Relaxed structures from a DFT study of the ligand transfer F* + Sn(acac)2 → acac* + SnF(acac), which hands acac to a top Hf atom (originally bonded to 5 F and 1 O) on amorphous HfO2 with 6.7 F per nm²

They can include metastable forms and reference structures, such as a clean host or a free molecule. Learned potentials proposed many of the starting structures, and made any amorphous part.

A slab (C10F8H20Hf28O59Sn), relaxed in r2SCAN+rVV10 with the first 49 atoms held:
126
Lattice="11.0452 0 0 -0.3012 10.8186 0 0 0 32.5" pbc="T T F"
H 3.936 6.808 6
O 4.147 7.473 6.655
H 0.503 1.544 7.021
H 2.618 3.776 7.005
O 1.034 0.885 7.479
O 1.971 3.436 7.627
H 6.892 8.544 7.691
O 1.544 9.102 7.869
O 9.528 8.735 8.066
Hf 3.057 7.979 8.209
H 4.377 10.627 8.22
O 2.018 6.307 8.3
O 4.565 9.685 8.312
O 6.901 8.257 8.61
Hf -0.088 9.996 8.559
O 10.165 4.413 8.75
Hf 2.333 1.742 8.914
O 4.261 1.958 8.916
Hf 1.026 4.792 8.981
H 6.879 6.044 8.958
O 9.872 0.572 9.287
O 6.962 5.309 9.578
O 7.571 2.533 9.751
Hf 8.725 8.243 9.782
O 1.72 0.124 9.932
Hf 5.617 9.168 10.042
O 1.548 3.061 10.13
Hf 8.717 4.309 10.109
O 3.958 7.954 10.117
Hf 5.618 2.347 10.356
O 9.403 6.454 10.389
O 10.53 9.066 10.431
O 5.564 0.263 10.567
Hf 8.797 1.012 10.78
O 7.66 9.826 10.836
O 0.983 5.385 10.872
O 5.046 4.194 10.951
O 6.887 7.56 10.973
O 9.74 2.813 11.216
Hf 6.206 5.764 11.69
O 1.466 8.172 11.661
Hf 0.733 10.249 11.7
Hf -0.152 6.857 11.828
Hf 0.517 3.438 11.92
O 7.726 4.499 11.956
O 4.279 2.079 12.061
O 6.846 1.814 12.203
Hf 3.387 7.977 12.179
O 5.192 9.052 12.168
O 9.967 0.185 12.256
O 0.999 1.504 12.34
O 4.187 6.149 12.363
O 10.281 5.041 12.597
O 2.791 10.204 12.589
Hf 5.138 0.306 12.66
Hf 7.376 8.702 12.74
Hf 4.019 3.959 12.798
O 9.413 8.123 12.778
O 2.036 4.14 13.184
O 6.864 6.836 13.426
O 6.672 10.456 13.512
Hf 7.372 3.185 13.619
O 5.761 4.353 13.644
O 0.432 9.897 13.71
O 0.39 6.861 13.914
Hf 10.766 1.081 13.975
O -0.04 3.157 14.232
O 2.965 8.107 14.238
O 8.822 1.799 14.288
O 3.765 2.778 14.535
O 4.45 0.134 14.608
Hf 10.261 5.131 14.575
Hf 10.122 8.619 14.721
O 8.286 4.74 14.782
O 7.903 8.724 14.837
Hf 2.215 10.115 14.752
O 1.545 1.197 15.009
Hf 7.897 0.217 15.142
Hf 1.899 3.338 15.121
O 6.457 1.797 15.207
Hf 7.475 6.652 15.325
O 9.599 10.537 15.324
O 3.276 5.254 15.411
Hf 1.872 6.862 15.379
O 9.488 6.83 15.586
F 5.4 7.114 15.708
O 0.8 5.039 15.844
O 0.927 8.625 15.857
Hf 4.56 1.657 15.972
F 5.097 3.608 16.641
F 2.948 10.796 16.656
F 6.671 5.418 16.815
F 2.782 2.637 16.87
Hf 4.521 5.537 16.899
F 3.039 7.125 17.103
F 7.17 10.568 17.07
O 7.477 7.891 17.374
Sn 5.359 9.141 17.461
H 7.12 3.135 17.702
O 5.405 1.142 17.946
H 9.996 6.913 17.916
H 9.832 8.636 18.164
F 3.683 4.811 18.475
O 5.223 7.007 18.487
C 8.043 7.526 18.468
C 9.526 7.664 18.558
C 6.773 2.961 18.719
C 6.188 1.59 18.849
H 5.991 3.698 18.915
H 7.584 3.108 19.429
C 5.957 6.751 19.521
C 7.323 7.012 19.555
H 9.887 7.54 19.577
O 5.455 9.488 19.57
C 6.522 0.883 20.017
C 5.932 10.386 20.35
H 4.63 5.348 20.398
H 7.867 6.771 20.458
C 5.255 6.188 20.707
H 7.064 1.447 20.762
H 4.57 6.958 21.075
H 5.942 5.9 21.5
H 6.872 9.042 21.704
C 6.203 9.903 21.745
H 5.263 9.556 22.181
H 6.63 10.674 22.382

A slab (C10F8H20Hf28O59Sn), relaxed in r2SCAN+rVV10 with the first 49 atoms held:
126
Lattice="11.0452 0 0 -0.3012 10.8186 0 0 0 32.5" pbc="T T F"
H 3.936 6.808 6
O 4.147 7.473 6.655
H 0.503 1.544 7.021
H 2.618 3.776 7.005
O 1.034 0.885 7.479
O 1.971 3.436 7.627
H 6.892 8.544 7.691
O 1.544 9.102 7.869
O 9.528 8.735 8.066
Hf 3.057 7.979 8.209
H 4.377 10.627 8.22
O 2.018 6.307 8.3
O 4.565 9.685 8.312
O 6.901 8.257 8.61
Hf -0.088 9.996 8.559
O 10.165 4.413 8.75
Hf 2.333 1.742 8.914
O 4.261 1.958 8.916
Hf 1.026 4.792 8.981
H 6.879 6.044 8.958
O 9.872 0.572 9.287
O 6.962 5.309 9.578
O 7.571 2.533 9.751
Hf 8.725 8.243 9.782
O 1.72 0.124 9.932
Hf 5.617 9.168 10.042
O 1.548 3.061 10.13
Hf 8.717 4.309 10.109
O 3.958 7.954 10.117
Hf 5.618 2.347 10.356
O 9.403 6.454 10.389
O 10.53 9.066 10.431
O 5.564 0.263 10.567
Hf 8.797 1.012 10.78
O 7.66 9.826 10.836
O 0.983 5.385 10.872
O 5.046 4.194 10.951
O 6.887 7.56 10.973
O 9.74 2.813 11.216
Hf 6.206 5.764 11.69
O 1.466 8.172 11.661
Hf 0.733 10.249 11.7
Hf -0.152 6.857 11.828
Hf 0.517 3.438 11.92
O 7.726 4.499 11.956
O 4.279 2.079 12.061
O 6.846 1.814 12.203
Hf 3.387 7.977 12.179
O 5.192 9.052 12.168
O 9.949 0.187 12.26
O 0.979 1.501 12.355
O 4.185 6.147 12.373
Hf 5.165 0.308 12.641
O 10.296 5.042 12.616
O 2.776 10.179 12.553
Hf 7.377 8.734 12.748
Hf 4.04 3.946 12.824
O 9.406 8.123 12.802
O 2.052 4.092 13.207
O 6.865 6.849 13.382
Hf 7.4 3.18 13.609
O 5.791 4.388 13.644
O 6.677 10.465 13.562
O 0.426 9.907 13.721
O 0.402 6.854 13.926
Hf 10.726 1.071 13.993
O 2.956 8.12 14.237
O 8.794 1.768 14.333
O -0.047 3.15 14.254
O 4.351 0.27 14.488
O 3.825 2.8 14.593
Hf 10.303 5.12 14.601
Hf 10.13 8.617 14.742
Hf 2.228 10.135 14.727
O 8.306 4.74 14.776
O 7.887 8.666 14.906
O 1.523 1.208 15.045
Hf 1.938 3.294 15.141
O 6.502 1.971 15.204
Hf 7.507 6.629 15.23
Hf 7.814 0.218 15.277
O 9.549 10.5 15.318
O 3.296 5.278 15.412
Hf 1.871 6.89 15.397
O 9.497 6.824 15.625
F 5.479 7.218 15.697
O 0.846 5.024 15.857
O 0.916 8.626 15.871
Hf 4.671 1.589 15.98
F 5.757 10.589 16.315
F 5.249 3.794 16.642
F 3.015 10.78 16.615
Hf 4.597 5.689 16.774
F 2.934 2.63 16.911
F 6.791 5.793 17.008
F 3.154 7.235 17.04
H 6.874 8.903 17.43
O 8.228 0.515 17.493
H 8.632 8.705 17.526
Sn 7.584 2.991 17.805
O 5.661 1.773 18.086
C 7.744 9.024 18.08
C 7.887 10.471 18.445
F 4.098 5.423 18.609
H 3.284 0.572 18.861
H 4.392 10.361 18.895
H 7.64 8.389 18.957
C 5.097 1.602 19.252
O 6.552 4.188 19.313
C 4.228 0.398 19.385
O 8.424 2.333 19.715
C 8.009 10.784 19.799
C 8.498 1.237 20.35
C 5.224 2.488 20.307
C 5.818 3.766 20.251
H 4.016 0.177 20.429
H 8.028 9.949 20.484
H 4.857 5.493 20.948
H 4.682 2.238 21.208
C 5.542 4.743 21.351
H 6.466 5.251 21.628
C 8.803 1.367 21.814
H 9.708 1.966 21.933
H 5.087 4.278 22.222
H 8.931 0.406 22.306
H 7.99 1.918 22.293

A slab (C5F7H13Hf28O57), relaxed in r2SCAN+rVV10 with the first 49 atoms held:
110
Lattice="11.0452 0 0 -0.3012 10.8186 0 0 0 32.5" pbc="T T F"
H 3.936 6.808 6
O 4.147 7.473 6.655
H 0.503 1.544 7.021
H 2.618 3.776 7.005
O 1.034 0.885 7.479
O 1.971 3.436 7.627
H 6.892 8.544 7.691
O 1.544 9.102 7.869
O 9.528 8.735 8.066
Hf 3.057 7.979 8.209
H 4.377 10.627 8.22
O 2.018 6.307 8.3
O 4.565 9.685 8.312
O 6.901 8.257 8.61
Hf -0.088 9.996 8.559
O 10.165 4.413 8.75
Hf 2.333 1.742 8.914
O 4.261 1.958 8.916
Hf 1.026 4.792 8.981
H 6.879 6.044 8.958
O 9.872 0.572 9.287
O 6.962 5.309 9.578
O 7.571 2.533 9.751
Hf 8.725 8.243 9.782
O 1.72 0.124 9.932
Hf 5.617 9.168 10.042
O 1.548 3.061 10.13
Hf 8.717 4.309 10.109
O 3.958 7.954 10.117
Hf 5.618 2.347 10.356
O 9.403 6.454 10.389
O 10.53 9.066 10.431
O 5.564 0.263 10.567
Hf 8.797 1.012 10.78
O 7.66 9.826 10.836
O 0.983 5.385 10.872
O 5.046 4.194 10.951
O 6.887 7.56 10.973
O 9.74 2.813 11.216
Hf 6.206 5.764 11.69
O 1.466 8.172 11.661
Hf 0.733 10.249 11.7
Hf -0.152 6.857 11.828
Hf 0.517 3.438 11.92
O 7.726 4.499 11.956
O 4.279 2.079 12.061
O 6.846 1.814 12.203
Hf 3.387 7.977 12.179
O 5.192 9.052 12.168
O 9.943 0.187 12.27
O 0.974 1.497 12.354
O 4.177 6.145 12.36
Hf 5.151 0.319 12.649
O 10.301 5.042 12.609
O 2.768 10.196 12.583
Hf 7.389 8.707 12.747
Hf 4.039 3.965 12.81
O 9.404 8.119 12.823
O 2.052 4.105 13.198
O 6.861 6.836 13.378
O 6.693 10.462 13.52
Hf 7.389 3.177 13.608
O 5.78 4.395 13.639
O 0.408 9.894 13.732
O 0.398 6.855 13.939
Hf 10.732 1.058 14
O 2.979 8.098 14.233
O 8.795 1.769 14.343
O -0.042 3.141 14.252
O 4.436 0.136 14.555
O 3.806 2.76 14.558
Hf 10.301 5.135 14.595
O 8.322 4.728 14.727
Hf 10.122 8.601 14.779
Hf 2.218 10.104 14.76
O 7.844 8.662 14.923
O 1.534 1.176 15.028
O 6.409 1.924 15.014
Hf 1.916 3.305 15.135
Hf 7.784 0.221 15.19
Hf 7.459 6.575 15.235
O 3.342 5.215 15.429
Hf 1.934 6.84 15.396
O 9.509 10.507 15.365
O 9.465 6.812 15.626
F 5.462 7.06 15.74
Hf 4.627 1.621 15.919
O 0.851 5.015 15.851
O 0.955 8.612 15.861
F 3.37 0.006 16.659
F 6.458 0.157 16.756
F 6.765 5.401 16.808
F 2.832 2.592 16.864
F 5.167 3.487 16.929
Hf 4.625 5.503 16.914
F 3.076 7.073 17.1
O 3.53 4.856 18.538
O 5.313 6.842 18.452
H 4.994 9.353 19.379
C 4.727 7.272 19.494
H 1.146 4.65 19.63
C 3.109 5.434 19.606
C 3.639 6.621 20.095
C 5.262 8.545 20.065
H 6.35 8.506 20.099
C 1.999 4.727 20.309
H 2.311 3.705 20.534
H 3.217 7.043 20.996
H 4.861 8.767 21.052
H 1.697 5.232 21.224
